Relaxed point defects in AlGaP2 (I-42d)

Each is one defect in a periodic cell, named by the atoms that it adds and removes. Nearby atoms may have rearranged, and its site needn't be the most stable one. Unless it was free, the lattice is the bulk crystal's, which may come from another functional.

One interstitial H atom (Al4Ga4HP8), relaxed in r2SCAN with the lattice free:
17
Lattice="0.0461 0.0832 -11.1144 -5.5428 -0.0891 11.138 -0.0404 5.4152 11.0724" pbc="T T T"
Ga 0.007 2.701 -2.799
P -1.359 1.331 -1.415
P -4.115 1.355 1.324
P -1.309 4.006 1.293
Ga -2.109 0.529 2.157
Al -0.042 2.605 2.719
P -1.338 1.291 4.233
Al -2.777 2.577 5.607
Ga -0.066 5.363 5.594
P -1.423 3.984 6.945
P -4.162 1.229 6.974
Al -2.776 5.376 8.303
P -4.157 4.02 9.654
Ga -2.81 2.646 11.027
Al -5.523 5.356 11.068
H -3.462 4.681 14.705
P -4.313 3.8 15.416
